Relaxed crystal structures

SnSb2 (P4/nmm), relaxed in r2SCAN+rVV10:
{"group": "P4/nmm", "origin": 2, "cell": {"a": 4.323, "c": 9.17}, "sites": [["Sb", "2c", 0.25, 0.25, 0.0016], ["Sn", "2c", 0.25, 0.25, 0.3339], ["Sb", "2c", 0.25, 0.25, 0.6647]]}

SnSbTe (P4/nmm), relaxed in r2SCAN+rVV10:
{"group": "P4/nmm", "origin": 2, "cell": {"a": 4.388, "c": 9.413}, "sites": [["Sb", "2c", 0.25, 0.25, -0.004], ["Sn", "2c", 0.25, 0.25, 0.3239], ["Te", "2c", 0.25, 0.25, 0.6491]]}

GaAl2 (P4/nmm), relaxed in r2SCAN+rVV10:
{"group": "P4/nmm", "origin": 2, "cell": {"a": 2.871, "c": 11.861}, "sites": [["Al", "2c", 0.25, 0.25, 0.0816], ["Al", "2c", 0.25, 0.25, 0.7555], ["Ga", "2c", 0.25, 0.25, 0.4114]]}

ZnAl2 (P4/nmm), relaxed in r2SCAN+rVV10:
{"group": "P4/nmm", "origin": 2, "cell": {"a": 2.813, "c": 11.639}, "sites": [["Al", "2c", 0.25, 0.25, 0.0853], ["Al", "2c", 0.25, 0.25, 0.7429], ["Zn", "2c", 0.25, 0.25, 0.4215]]}

MgAl2 (P4/nmm), relaxed in r2SCAN+rVV10:
{"group": "P4/nmm", "origin": 2, "cell": {"a": 2.932, "c": 12.452}, "sites": [["Al", "2c", 0.25, 0.25, 0.0762], ["Al", "2c", 0.25, 0.25, 0.7699], ["Mg", "2c", 0.25, 0.25, 0.4022]]}

SnSbAs (P4/nmm), relaxed in r2SCAN+rVV10:
{"group": "P4/nmm", "origin": 2, "cell": {"a": 4.173, "c": 8.766}, "sites": [["Sb", "2c", 0.25, 0.25, -0.0023], ["Sn", "2c", 0.25, 0.25, 0.3433], ["As", "2c", 0.25, 0.25, 0.6631]]}

PbSb2 (P4/nmm), relaxed in r2SCAN+rVV10:
{"group": "P4/nmm", "origin": 2, "cell": {"a": 4.439, "c": 9.313}, "sites": [["Sb", "2c", 0.25, 0.25, -0.0031], ["Pb", "2c", 0.25, 0.25, 0.3396], ["Sb", "2c", 0.25, 0.25, 0.6822]]}

InBi2 (P4/nmm), relaxed in r2SCAN:
{"group": "P4/nmm", "origin": 2, "cell": {"a": 4.5, "c": 9.501}, "sites": [["Bi", "2c", 0.25, 0.25, 0.0075], ["In", "2c", 0.25, 0.25, 0.3387], ["Bi", "2c", 0.25, 0.25, 0.6683]]}

SnBiSb (P4/nmm), relaxed in r2SCAN+rVV10:
{"group": "P4/nmm", "origin": 2, "cell": {"a": 4.412, "c": 9.343}, "sites": [["Bi", "2c", 0.25, 0.25, 0.0044], ["Sn", "2c", 0.25, 0.25, 0.3413], ["Sb", "2c", 0.25, 0.25, 0.6624]]}

MgIn2 (P4/nmm), relaxed in r2SCAN+rVV10:
{"group": "P4/nmm", "origin": 2, "cell": {"a": 3.26, "c": 13.613}, "sites": [["In", "2c", 0.25, 0.25, 0.0884], ["In", "2c", 0.25, 0.25, 0.7364], ["Mg", "2c", 0.25, 0.25, 0.4207]]}

IrPt2 (P4/nmm), relaxed in r2SCAN+rVV10:
{"group": "P4/nmm", "origin": 2, "cell": {"a": 2.741, "c": 11.797}, "sites": [["Pt", "2c", 0.25, 0.25, 0.0856], ["Pt", "2c", 0.25, 0.25, 0.7425], ["Ir", "2c", 0.25, 0.25, 0.4231]]}

RuPt2 (P4/nmm), relaxed in r2SCAN+rVV10:
{"group": "P4/nmm", "origin": 2, "cell": {"a": 2.717, "c": 11.82}, "sites": [["Pt", "2c", 0.25, 0.25, 0.0864], ["Pt", "2c", 0.25, 0.25, 0.7397], ["Ru", "2c", 0.25, 0.25, 0.4261]]}

IrPdPt (P4/nmm), relaxed in r2SCAN+rVV10:
{"group": "P4/nmm", "origin": 2, "cell": {"a": 2.733, "c": 11.744}, "sites": [["Pd", "2c", 0.25, 0.25, 0.085], ["Pt", "2c", 0.25, 0.25, 0.7438], ["Ir", "2c", 0.25, 0.25, 0.4226]]}

SnSbAs (P4/nmm), relaxed in r2SCAN:
{"group": "P4/nmm", "origin": 2, "cell": {"a": 4.195, "c": 8.802}, "sites": [["Sb", "2c", 0.25, 0.25, -0.0025], ["Sn", "2c", 0.25, 0.25, 0.3437], ["As", "2c", 0.25, 0.25, 0.6631]]}

IrPdPt (P4/nmm), relaxed in r2SCAN+rVV10:
{"group": "P4/nmm", "origin": 2, "cell": {"a": 2.733, "c": 23.48}, "sites": [["Pd", "2c", 0.25, 0.25, 0.0419], ["Pt", "2c", 0.25, 0.25, 0.8737], ["Pd", "2c", 0.25, 0.25, 0.2113], ["Pt", "2c", 0.25, 0.25, 0.7032], ["Ir", "2c", 0.25, 0.25, 0.3797], ["Ir", "2c", 0.25, 0.25, 0.5413]]}

IrPdPt (P-3m1), relaxed in r2SCAN+rVV10:
{"group": "P-3m1", "cell": {"a": 2.747, "c": 13.414}, "sites": [["Pd", "2d", "1/3", "2/3", 0.0839], ["Pt", "2c", 0, 0, 0.2537], ["Ir", "2d", "1/3", "2/3", 0.5787]]}
